Relaxed surfaces of Zr2Zn3Al (R-3m)

Miller indices refer to the conventional cell with roughly a = 5.2 Å, c = 12.7 Å. A slab's termination, or an adsorbate's site, needn't be the most stable one. Unless it was free, the lattice is the bulk crystal's, which may come from another functional.

A (0001) slab (2 Al, 6 Zn and 4 Zr atoms, net moment 1.2 μB), relaxed in RPBE with the first 6 atoms held:
12
Lattice="5.2686 0 0 -2.6343 4.5628 0 0 0 22.0807" pbc="T T F"
Zr 2.634 1.521 6.437
Al 0 0 6.598
Zr 0 3.042 7.339
Zn 1.317 0.76 8.955
Zn 3.951 0.76 8.955
Zn 2.634 3.042 8.955
Zr 0 3.042 10.661
Al 2.634 1.521 11.12
Zr 0 0 11.74
Zn -1.316 2.282 13.293
Zn 1.316 2.282 13.293
Zn 0 4.562 13.293

A (0001) slab (2 Al, 6 Zn and 4 Zr atoms, net moment 1.2 μB), relaxed in RPBE with the first 6 atoms held:
12
Lattice="5.2686 0 0 -2.6343 4.5628 0 0 0 22.0807" pbc="T T F"
Zn -1.312 2.284 6.305
Zn 1.312 2.284 6.305
Zn 0 4.557 6.305
Zr 0 0 7.92
Al 2.634 1.521 8.438
Zr 0 3.042 8.955
Zn 1.304 0.753 10.644
Zn 3.964 0.753 10.644
Zn 2.634 3.057 10.644
Zr 0 3.042 12.254
Al 0 0 13.008
Zr 2.634 1.521 13.154

A (0001) slab with N added as an adsorbate (2 Al, 1 N, 6 Zn and 4 Zr atoms, net moment 1.5 μB), relaxed in RPBE with the first 6 atoms held:
13
Lattice="5.2686 0 0 -2.6343 4.5628 0 0 0 22.0807" pbc="T T F"
Zn -1.312 2.284 6.305
Zn 1.312 2.284 6.305
Zn 0 4.557 6.305
Zr 0 0 7.92
Al 2.634 1.521 8.438
Zr 0 3.042 8.955
Zn 2.631 3.067 10.602
Zn 1.298 0.784 10.672
Zn 3.942 0.752 10.667
Zr -0.019 3.044 12.311
Al 0.063 0.056 12.993
Zr 2.542 1.649 13.324
N 1.445 3.305 13.715

A (0001) slab (4 Al, 12 Zn and 8 Zr atoms, net moment 1.1 μB), relaxed in r2SCAN with the first 12 atoms held:
24
Lattice="5.1909 0 0 -2.5955 4.4955 0 0 0 30.6244" pbc="T T F"
Zr 2.595 1.498 11.82
Al 0 0 12.325
Zr 0 2.997 12.831
Zn 1.298 0.749 14.485
Zn 3.893 0.749 14.485
Zn 2.595 2.997 14.485
Zr 0 2.997 16.139
Al 2.595 1.498 16.645
Zr 0 0 17.151
Zn 2.595 0 18.805
Zn -1.298 2.248 18.805
Zn 1.298 2.248 18.805
Zr 0 0 7.629
Al 0 2.997 7.856
Zr 2.595 1.498 8.557
Zn 0 1.508 10.156
Zn -1.289 3.741 10.156
Zn 1.289 3.741 10.156
Zr 0 0 20.489
Al 0 2.997 20.922
Zr 2.595 1.498 21.557
Zn 0 1.504 23.069
Zn -1.293 3.743 23.069
Zn 1.293 3.743 23.069

A (10-11) slab (6 Al, 18 Zn and 12 Zr atoms), relaxed in r2SCAN with the first 12 atoms held:
36
Lattice="5.1909 0 0 0 9.1442 0 0 0 26.1599" pbc="T T F"
Zr 0 4.559 11.747
Zr 2.595 9.131 11.747
Zn 0 1.549 12.289
Zn 2.595 6.121 12.289
Zr 2.595 3.112 12.831
Zr 0 7.684 12.831
Zn 1.298 0.813 14.413
Zn 3.893 0.813 14.413
Al 0 3.099 14.413
Zn 1.298 5.385 14.413
Zn 3.893 5.385 14.413
Al 2.595 7.671 14.413
Zr 0 1.493 7.65
Zr 2.595 6.065 7.65
Zn 2.595 3.052 7.905
Zn 0 7.624 7.905
Zr 2.595 0.011 8.628
Zr 0 4.583 8.628
Zn 1.306 2.289 10.169
Zn 3.885 2.289 10.169
Al 2.595 4.57 10.166
Zn 1.289 6.862 10.169
Zn 3.902 6.862 10.169
Al 0 9.142 10.166
Zr 2.595 3.087 16.027
Zr 0 7.659 16.027
Zn 2.595 0.102 16.482
Zn 0 4.674 16.482
Zr 0 1.62 17.159
Zr 2.595 6.192 17.159
Zn 1.301 3.898 18.548
Zn 3.89 3.898 18.548
Zn 1.294 8.47 18.548
Zn 3.897 8.47 18.548
Al 2.595 1.588 18.62
Al 0 6.16 18.62

A (01-15) slab (10 Al, 30 Zn and 20 Zr atoms, net moment 0.2 μB), relaxed in r2SCAN:
60
Lattice="5.1909 0 0 0 17.2968 0 0 0 26.2266" pbc="T T F"
Zn 2.595 14.041 7.828
Zr 2.595 1.483 8.483
Zr 0 10.107 8.483
Al 0 3.113 8.586
Al 2.595 11.649 8.563
Zn 1.303 15.988 8.642
Zn 3.888 15.988 8.642
Zn 1.26 7.274 8.738
Zn 3.93 7.274 8.738
Zr 0 13.173 8.947
Zr 2.595 4.51 9.018
Zn 0 0.661 9.661
Zn 2.595 9.293 9.68
Zr 0 5.304 10.618
Zr 2.595 13.97 10.67
Zn 1.284 2.584 10.879
Zn 3.907 2.584 10.879
Al 2.595 6.886 10.918
Zn 1.305 11.243 10.875
Zn 3.886 11.243 10.875
Al 0 15.564 10.865
Zr 0 8.496 11.121
Zr 2.595 17.169 11.113
Zn 2.595 4.533 12.038
Zn 0 13.196 12.015
Zr 0 0.637 12.83
Zr 2.595 9.278 12.81
Al 2.595 2.176 13.113
Zn 1.294 6.484 13.126
Zn 3.897 6.484 13.126
Al 0 10.825 13.113
Zn 1.294 15.165 13.101
Zn 3.897 15.165 13.101
Zr 0 3.715 13.397
Zr 2.595 12.371 13.416
Zn 0 8.453 14.212
Zn 2.595 17.116 14.189
Zr 2.595 4.48 15.114
Zr 0 13.153 15.105
Zn 1.284 1.768 15.348
Zn 3.907 1.768 15.348
Al 2.595 14.763 15.309
Al 0 6.085 15.362
Zn 1.305 10.406 15.352
Zn 3.886 10.406 15.352
Zr 2.595 7.679 15.557
Zr 0 16.345 15.609
Zn 2.595 12.356 16.546
Zn 0 3.691 16.565
Zr 2.595 17.139 17.208
Zr 0 8.476 17.28
Zn 1.26 14.375 17.488
Zn 3.93 14.375 17.488
Al 0 1.239 17.641
Zn 1.303 5.661 17.585
Zn 3.888 5.661 17.585
Zr 2.595 2.869 17.744
Al 2.595 10 17.663
Zr 0 11.542 17.744
Zn 2.595 7.608 18.399

A (11-20) slab (8 Al, 24 Zn and 16 Zr atoms), relaxed in r2SCAN:
48
Lattice="8.9909 0 0 2.997 8.6391 0 0 0 25.3818" pbc="T T F"
Zn 6.53 6.421 7.65
Zn 2.461 6.538 7.649
Al 1.557 4.321 8.785
Zn 8.991 6.48 8.756
Al 7.433 8.638 8.785
Zr 7.47 0.43 8.898
Zr 7.515 3.89 8.899
Zr 4.528 4.835 8.857
Zr 4.462 8.123 8.857
Zn 2.997 2.16 8.973
Zn 9.666 2.147 9.926
Zn 5.319 2.173 9.926
Zn 6.777 6.504 10.198
Zn 11.205 6.454 10.197
Al 0.005 0.005 11.408
Zr 2.976 0.475 11.407
Zn 7.492 2.16 11.377
Zr 3.018 3.844 11.407
Al 5.989 4.315 11.408
Zr 8.979 4.818 11.364
Zn 4.495 6.479 11.41
Zr 9.003 8.141 11.364
Zn 5.228 2.139 12.616
Zn 0.766 2.181 12.616
Zn 2.264 6.5 12.765
Zn 6.726 6.458 12.766
Zr 7.48 0.498 14.018
Zn 2.997 2.16 13.972
Zr 7.504 3.821 14.018
Al 1.504 4.324 13.974
Zr 4.474 4.795 13.975
Zn 8.991 6.479 14.005
Zr 4.516 8.164 13.975
Al 7.487 8.634 13.974
Zn 9.706 2.135 15.184
Zn 5.279 2.185 15.184
Zn 6.817 6.492 15.456
Zn 11.165 6.466 15.456
Zn 4.496 6.479 16.409
Zr 3.031 0.516 16.524
Zr 2.964 3.804 16.525
Zr 8.969 4.749 16.483
Zr 9.013 8.209 16.483
Al 0.059 0.001 16.596
Zn 7.492 2.16 16.626
Al 5.935 4.318 16.597
Zn 5.032 2.102 17.733
Zn 0.963 2.218 17.732

A (11-23) slab (10 Al, 30 Zn and 20 Zr atoms), relaxed in r2SCAN with the first 22 atoms held:
60
Lattice="8.9909 0 0 2.997 10.0787 0 0 0 25.2719" pbc="T T F"
Zn 8.991 4.217 11.098
Zn 10.489 9.256 11.098
Zr 2.997 0.595 11.949
Zr 4.495 5.635 11.949
Al 5.994 1.029 12.21
Zn 2.248 3.549 12.21
Zn 6.743 3.549 12.21
Al 7.492 6.068 12.21
Zn 3.746 8.588 12.21
Zn 8.242 8.588 12.21
Zr 8.991 1.463 12.471
Zr 10.489 6.502 12.471
Zn 4.495 2.88 13.322
Zn 5.994 7.92 13.322
Zr 8.991 4.298 14.174
Zr 10.489 9.337 14.174
Zn 2.248 2.212 14.435
Zn 6.743 2.212 14.435
Al 2.997 4.732 14.435
Zn 3.746 7.251 14.435
Zn 8.242 7.251 14.435
Al 4.495 9.771 14.435
Zr 2.98 3.303 7.62
Zr 4.478 8.342 7.62
Zn 5.311 1.212 7.834
Zn 0.632 1.253 7.765
Al 6.06 3.693 7.766
Zn 2.13 6.293 7.765
Zn 6.809 6.251 7.834
Al 7.558 8.733 7.766
Zr 9.035 4.159 8.114
Zr 10.533 9.198 8.114
Zn 2.987 0.528 8.786
Zn 4.486 5.567 8.786
Zr 7.533 1.925 9.729
Zr 9.032 6.964 9.729
Al 1.509 2.369 10.002
Zn 2.264 4.897 9.999
Zn 6.736 4.871 10.003
Al 3.008 7.409 10.002
Zn 3.763 9.936 9.999
Zn 8.235 9.91 10.003
Zr 4.478 2.829 10.192
Zr 5.976 7.869 10.192
Zr 4.454 0.126 14.614
Zr 5.953 5.165 14.614
Zn 8.974 1.538 15.606
Zn 10.473 6.577 15.606
Zr 4.443 2.942 16.363
Zr 5.941 7.982 16.363
Zn 6.686 0.855 16.627
Zn 8.184 5.895 16.627
Zn 2.211 0.88 16.697
Al 7.443 3.377 16.681
Zn 3.709 5.92 16.697
Al 8.942 8.416 16.681
Zr 1.495 3.815 16.79
Zr 2.993 8.854 16.79
Zn 4.414 0.213 17.452
Zn 5.913 5.252 17.452

A (01-12) slab (6 Al, 18 Zn and 12 Zr atoms, net moment 1.2 μB), relaxed in r2SCAN:
36
Lattice="5.1909 0 0 0 10.5148 0 0 0 26.0806" pbc="T T F"
Zn 1.247 9.151 7.655
Zn 3.944 9.151 7.655
Zr 0 1.224 8.524
Zr 0 6.461 8.538
Al 2.595 2.623 9.314
Al 2.595 7.7 9.291
Zn 2.595 10.502 9.326
Zn 2.595 5.119 9.376
Zr 0 3.815 10.283
Zr 0 9.085 10.267
Zn 1.304 1.232 11.198
Zn 3.887 1.232 11.198
Zn 1.292 6.455 11.189
Zn 3.899 6.455 11.189
Zr 2.595 9.104 12.094
Zr 2.595 3.845 12.158
Al 0 5.125 13.04
Zn 0 7.759 13.024
Al 0 10.383 13.04
Zn 0 2.492 13.057
Zr 2.595 6.405 13.923
Zr 2.595 1.146 13.987
Zn 1.292 3.795 14.892
Zn 3.899 3.795 14.892
Zn 1.304 9.019 14.883
Zn 3.887 9.019 14.883
Zr 0 1.166 15.814
Zr 0 6.435 15.797
Zn 2.595 5.132 16.705
Al 2.595 2.55 16.79
Al 2.595 7.628 16.767
Zn 2.595 10.263 16.755
Zr 0 3.79 17.542
Zr 0 9.027 17.557
Zn 1.247 1.099 18.426
Zn 3.944 1.099 18.426

A (02-21) slab (12 Al, 36 Zn and 24 Zr atoms, net moment 4.6 μB), relaxed in r2SCAN:
72
Lattice="9.1442 0 0 -2.9468 9.9549 0 0 0 28.288" pbc="T T F"
Al 0.04 0.007 7.707
Zr 3.027 3.614 8.469
Zr 1.569 8.572 8.452
Zn 2.269 0.671 8.577
Zn 6.908 0.695 8.602
Zn 0.716 5.623 8.598
Zn 4.701 8.154 8.604
Zn 6.156 3.226 8.714
Zn 5.45 5.617 8.714
Zr -0.001 2.707 8.946
Zr -1.474 7.679 8.938
Al 4.562 1.343 9.63
Al 3.086 6.334 9.635
Zr -1.44 4.986 10.535
Zr 0.047 0.014 10.641
Zn 2.284 2.03 10.837
Zn 1.548 4.525 10.845
Zn 0.826 7.006 10.835
Zn 0.086 9.495 10.828
Zn 6.853 2.011 10.856
Zn 5.371 7.017 10.852
Zr 3.075 9.031 11.017
Zr 4.526 4.046 11.053
Al 0 2.716 11.963
Al -1.466 7.675 11.952
Zr 4.576 1.361 12.758
Zr 3.115 6.33 12.767
Zn 2.29 3.388 13.049
Zn 6.85 3.381 13.045
Zn 6.118 5.866 13.043
Zn 0.828 8.361 13.033
Zn 7.585 0.897 13.061
Zn 5.379 8.357 13.059
Zr 1.459 0.43 13.316
Zr -0.01 5.411 13.304
Al 4.572 4.06 14.144
Al 3.099 9.038 14.144
Zr 0.01 2.709 14.984
Zr -1.459 7.691 14.972
Zn 3.026 2.254 15.245
Zn 2.294 4.74 15.243
Zn 6.854 4.733 15.239
Zn 1.56 7.224 15.227
Zn 0.818 9.718 15.229
Zn 5.369 9.714 15.255
Zr 6.029 1.79 15.521
Zr 4.568 6.76 15.53
Al 1.466 0.445 16.336
Al 0 5.404 16.325
Zr 4.618 4.074 17.235
Zr 3.122 9.044 17.271
Zn 3.773 1.104 17.436
Zn 7.596 3.595 17.443
Zn 2.291 6.109 17.432
Zn 8.318 1.114 17.453
Zn 6.86 6.091 17.451
Zn 6.112 8.58 17.46
Zr -0.047 8.106 17.647
Zr 1.44 3.134 17.753
Al 6.059 1.787 18.653
Al 4.582 6.777 18.658
Zr 1.474 0.442 19.35
Zr 0.001 5.413 19.342
Zn 3.694 2.503 19.574
Zn 2.988 4.894 19.574
Zn -0.716 2.498 19.69
Zn 2.236 7.426 19.686
Zn 6.875 7.449 19.711
Zn 1.497 9.921 19.684
Zr 6.117 4.507 19.819
Zr 4.629 9.503 19.836
Al -0.04 8.113 20.581

A (10-14) slab (8 Al, 24 Zn and 16 Zr atoms), relaxed in r2SCAN with the first 24 atoms held:
48
Lattice="5.1909 0 0 0 14.7765 0 0 0 24.2266" pbc="T T F"
Zr 2.595 6.374 10.128
Zr 2.595 13.763 10.128
Zn 1.298 1.777 10.156
Zn 3.893 1.777 10.156
Zr 0 4.567 10.183
Zn 1.298 9.165 10.156
Zn 3.893 9.165 10.156
Zr 0 11.955 10.183
Al 2.595 3.647 11.47
Zn 0 7.341 11.47
Al 2.595 11.035 11.47
Zn 0 14.729 11.47
Zr 2.595 0.92 12.812
Zr 0 2.727 12.757
Zn 1.298 5.518 12.784
Zn 3.893 5.518 12.784
Zr 2.595 8.308 12.812
Zr 0 10.115 12.757
Zn 1.298 12.906 12.784
Zn 3.893 12.906 12.784
Al 0 0 14.098
Zn 2.595 3.694 14.098
Al 0 7.388 14.098
Zn 2.595 11.082 14.098
Zn 1.299 5.386 7.6
Zn 3.891 5.386 7.6
Zn 1.299 12.774 7.6
Zn 3.891 12.774 7.6
Zr 2.595 0.774 7.668
Zr 0 2.689 7.657
Zr 2.595 8.162 7.668
Zr 0 10.077 7.657
Zn 2.595 3.523 8.722
Zn 2.595 10.911 8.722
Al 0 7.314 8.764
Al 0 14.702 8.764
Zr 0 4.626 15.435
Zr 2.595 6.462 15.4
Zr 0 12.015 15.435
Zr 2.595 13.851 15.4
Zn 1.297 1.891 15.459
Zn 3.894 1.891 15.459
Zn 1.297 9.279 15.459
Zn 3.894 9.279 15.459
Al 2.595 3.886 16.633
Al 2.595 11.274 16.633
Zn 0 7.211 16.665
Zn 0 14.599 16.665

A (21-31) slab (14 Al, 42 Zn and 28 Zr atoms, net moment 1.6 μB), relaxed in r2SCAN:
84
Lattice="10.5148 0 0 -2.8269 11.3805 0 0 0 26.7929" pbc="T T F"
Zn -1.499 9.39 7.645
Zr 3.851 4.511 7.987
Zr 9.084 4.477 7.974
Al -0.114 7.196 8.285
Al 5.122 7.172 8.346
Zn 7.725 7.189 8.347
Zn 3.877 1.372 8.417
Zn 9.134 1.37 8.423
Zn 2.5 7.151 8.454
Zr 1.12 9.87 9.006
Zr 6.425 9.87 9.011
Zn 1.19 5.113 9.142
Zn 6.473 5.138 9.171
Zr 1.267 0.283 9.344
Zr 6.511 0.368 9.42
Zn 3.787 8.791 9.894
Zn -0.066 2.984 10.035
Al 2.539 2.976 10.043
Zn 5.198 2.993 10.032
Al 7.814 2.994 10.062
Zn -1.472 8.658 10.095
Zr 3.857 5.636 10.631
Zr 9.102 5.662 10.593
Zn 3.901 0.922 10.943
Zn 9.175 0.921 10.943
Zr 1.132 7.573 11.096
Zr 6.388 7.573 11.104
Zn 1.209 4.514 11.705
Zn 6.478 4.506 11.728
Zn -0.207 10.208 11.72
Al 2.438 10.208 11.701
Zn 5.053 10.204 11.702
Al 7.704 10.219 11.719
Zr 1.288 1.501 12.29
Zr 6.548 1.492 12.293
Zn 3.77 8.105 12.52
Zn -1.486 8.108 12.584
Zr 3.842 3.339 12.802
Zr 9.096 3.34 12.815
Zn 3.902 0.317 13.396
Zn 9.175 0.319 13.397
Al -0.132 6.009 13.396
Zn 2.494 6.01 13.388
Al 5.125 6.009 13.396
Zn 7.756 6.007 13.405
Zr 1.155 8.677 13.978
Zr 6.408 8.678 13.991
Zn 1.221 3.909 14.209
Zn 6.481 3.912 14.273
Zr -1.553 10.516 14.503
Zr 3.702 10.525 14.5
Zn -0.057 1.809 15.073
Al 2.546 1.798 15.074
Zn 5.197 1.813 15.091
Al 7.813 1.809 15.092
Zn -1.473 7.503 15.088
Zn 3.773 7.511 15.065
Zr 3.862 4.444 15.689
Zr 9.119 4.444 15.697
Zn 1.076 11.096 15.85
Zn 6.349 11.095 15.85
Zr 1.148 6.355 16.2
Zr 6.394 6.381 16.162
Zn 1.208 3.359 16.698
Al 2.436 9.023 16.731
Al 7.712 9.041 16.75
Zn -0.198 9.033 16.758
Zn 5.053 9.024 16.761
Zn 6.463 3.226 16.899
Zr 6.566 0.269 17.373
Zr 1.296 0.353 17.449
Zn 3.778 6.879 17.622
Zn -1.455 6.904 17.651
Zr 3.826 2.147 17.782
Zr 9.13 2.147 17.787
Zn 7.75 4.866 18.339
Zn 2.526 4.828 18.446
Al 5.129 4.845 18.447
Zn 1.117 10.647 18.37
Zn 6.373 10.645 18.376
Al -0.15 4.821 18.508
Zr 1.166 7.54 18.819
Zr 6.4 7.506 18.806
Zn 1.235 2.627 19.148

A (10-14) slab (16 Al, 48 Zn and 32 Zr atoms), relaxed in r2SCAN:
96
Lattice="10.3818 0 0 0 14.7765 0 0 0 25.5131" pbc="T T F"
Zn 2.625 3.956 7.637
Al 10.348 7.367 7.644
Zn 2.625 11.344 7.637
Al 10.348 14.755 7.644
Zn 1.307 1.941 8.762
Zn 9.076 1.926 8.838
Zn 1.307 9.329 8.762
Zn 9.076 9.314 8.838
Zn 6.465 1.947 8.947
Zn 3.9 1.957 8.868
Zr 5.161 4.685 8.935
Zr 0.033 4.784 8.867
Zr 2.573 6.573 8.854
Zr 7.802 6.648 8.929
Zn 3.9 9.345 8.868
Zn 6.465 9.335 8.947
Zr 5.161 12.073 8.935
Zr 0.033 12.172 8.867
Zr 2.573 13.961 8.854
Zr 7.802 14.037 8.929
Zn 5.165 0.077 9.989
Al 7.809 3.874 10.01
Zn 5.165 7.465 9.989
Al 7.809 11.262 10.01
Zn 0.033 0.148 10.209
Al 2.575 3.828 10.207
Zn 0.033 7.537 10.209
Al 2.575 11.216 10.207
Zr 10.381 2.933 11.404
Zr 5.187 2.984 11.426
Zn 6.49 5.714 11.448
Zn 9.089 5.692 11.449
Zr 10.381 10.321 11.404
Zr 5.187 10.372 11.426
Zn 6.49 13.102 11.448
Zn 9.089 13.08 11.449
Zr 2.594 1.096 11.474
Zr 7.8 1.071 11.453
Zn 1.301 5.704 11.479
Zn 3.888 5.728 11.462
Zr 2.594 8.484 11.474
Zr 7.8 8.459 11.453
Zn 1.301 13.092 11.479
Zn 3.888 13.117 11.462
Al 5.193 0.212 12.705
Zn 7.79 3.867 12.7
Al 5.193 7.6 12.705
Zn 7.79 11.256 12.7
Al 0.002 0.165 12.808
Zn 2.599 3.897 12.813
Al 0.002 7.553 12.808
Zn 2.599 11.285 12.813
Zn 6.492 2.06 14.034
Zr 7.784 6.668 14.039
Zn 6.492 9.449 14.034
Zr 7.784 14.057 14.039
Zn 9.079 2.036 14.051
Zn 1.299 2.05 14.065
Zn 3.898 2.072 14.064
Zr 5.19 4.831 14.109
Zr 10.378 4.78 14.087
Zr 2.609 6.693 14.06
Zn 1.299 9.439 14.065
Zn 9.079 9.424 14.051
Zn 3.898 9.461 14.064
Zr 5.19 12.219 14.109
Zr 10.378 12.169 14.087
Zr 2.609 14.082 14.06
Zn 5.224 0.228 15.304
Al 7.766 3.936 15.306
Zn 5.224 7.616 15.304
Al 7.766 11.324 15.306
Zn 10.356 0.299 15.524
Al 2.618 3.891 15.503
Zn 10.356 7.687 15.524
Al 2.618 11.279 15.503
Zr 2.611 1.116 16.584
Zr 5.224 2.981 16.646
Zr 10.352 3.079 16.578
Zn 1.275 5.818 16.566
Zn 9.091 5.807 16.646
Zr 2.611 8.504 16.584
Zr 5.224 10.369 16.646
Zr 10.352 10.468 16.578
Zn 1.275 13.206 16.566
Zn 9.091 13.195 16.646
Zr 7.764 1.192 16.659
Zn 3.885 5.838 16.675
Zr 7.764 8.58 16.659
Zn 3.885 13.227 16.675
Zn 6.498 5.824 16.751
Zn 6.498 13.212 16.751
Al 5.157 0.397 17.869
Zn 7.816 3.809 17.876
Al 5.157 7.785 17.869
Zn 7.816 11.197 17.876
